Relaxed structures: Fm-3m NaCl(100) on Pa-3 RuS2(100)

2 cells of NaCl(100) on 1 of RuS2(100), with [010] along [010]; the film is strained by +1.2% and +1.2% in the plane and −0.2% along its normal. The learned potential PET-MAD placed the film on the substrate, for up to three pairs of terminations. DFT then relaxed up to 6 Å on each side of the interface, with the rest of the substrate held and the rest of the film rigid, and the same atoms of each slab alone.

The interface (14 Cl, 14 Na, 16 Ru and 32 S atoms), relaxed in r2SCAN+rVV10:
76
Lattice="5.6178 0 0 0 5.6178 0 0 0 53.76" pbc="T T F"
S 4.988 0.564 6.901
S 3.441 3.375 6.906
Ru 5.586 2.696 7.603
Ru 2.845 5.503 7.605
S 2.179 2.099 8.108
S 0.631 4.908 8.11
S 4.995 2.156 9.673
S 3.435 4.965 9.676
Ru 2.824 2.804 10.316
Ru 5.607 5.613 10.316
S 2.17 0.631 10.957
S 0.641 3.44 10.956
S 4.989 0.629 12.5
S 3.438 3.438 12.5
Ru 2.809 0 13.128
Ru 0 2.809 13.128
S 2.18 2.18 13.757
S 0.629 4.989 13.757
S 4.989 2.18 15.308
S 3.438 4.989 15.308
Ru 0 0 15.937
Ru 2.809 2.809 15.937
S 2.18 0.629 16.566
S 0.629 3.438 16.566
S 4.989 0.629 18.117
S 3.438 3.438 18.117
Ru 2.809 0 18.746
Ru 0 2.809 18.746
S 2.18 2.18 19.375
S 0.629 4.989 19.375
S 4.989 2.18 20.926
S 3.438 4.989 20.926
Ru 0 0 21.555
Ru 2.809 2.809 21.555
S 2.18 0.629 22.184
S 0.629 3.438 22.184
S 4.981 0.631 23.723
S 3.446 3.44 23.723
Ru 5.616 2.804 24.361
Ru 2.811 5.613 24.361
S 2.186 2.174 25.007
S 0.625 4.983 25.007
S 4.983 2.125 26.553
S 3.447 4.934 26.553
Ru 2.776 2.725 27.097
Ru 0.036 5.534 27.096
S 2.185 0.593 27.709
S 0.627 3.402 27.709
Cl 5.506 0.308 30.081
Cl 2.934 3.117 30.074
Na 2.795 0.274 30.294
Na 0.028 3.083 30.295
Na 5.604 0.305 32.936
Na 2.841 3.114 32.934
Cl 2.796 0.306 32.989
Cl 0.032 3.115 32.989
Cl 0.013 0.307 35.742
Na 2.822 0.307 35.742
Na 0.013 3.116 35.742
Cl 2.822 3.116 35.742
Na 0.013 0.307 38.511
Cl 2.822 0.307 38.511
Cl 0.013 3.116 38.511
Na 2.822 3.116 38.511
Cl 0.013 0.307 41.28
Na 2.822 0.307 41.28
Na 0.013 3.116 41.28
Cl 2.822 3.116 41.28
Cl 2.825 0.307 44.036
Cl 0.016 3.116 44.036
Na 0.027 0.314 44.067
Na 2.836 3.123 44.067
Na 2.828 0.309 46.765
Na 0.019 3.118 46.765
Cl 0.018 0.307 46.867
Cl 2.827 3.116 46.867

The strained slab of Fm-3m NaCl(100) alone (14 Cl and 14 Na atoms), relaxed in r2SCAN+rVV10:
28
Lattice="5.6178 0 0 0 5.6178 0 0 0 30.24" pbc="T T F"
Cl 0.009 0.324 6.765
Cl 2.818 3.135 6.762
Na 2.814 0.328 6.868
Na 0.01 3.138 6.861
Na 0.008 0.319 9.563
Cl 2.816 0.322 9.594
Cl 0.008 3.129 9.59
Na 2.814 3.128 9.555
Cl 0.003 0.319 12.353
Na 2.812 0.319 12.353
Na 0.003 3.127 12.353
Cl 2.812 3.127 12.353
Na 0.003 0.319 15.121
Cl 2.812 0.319 15.121
Cl 0.003 3.127 15.121
Na 2.812 3.127 15.121
Cl 0.003 0.319 17.89
Na 2.812 0.319 17.89
Na 0.003 3.127 17.89
Cl 2.812 3.127 17.89
Cl 2.815 0.319 20.647
Cl 0.006 3.128 20.647
Na 0.017 0.326 20.678
Na 2.826 3.135 20.678
Na 2.818 0.321 23.375
Na 0.009 3.13 23.375
Cl 0.008 0.319 23.478
Cl 2.817 3.127 23.478
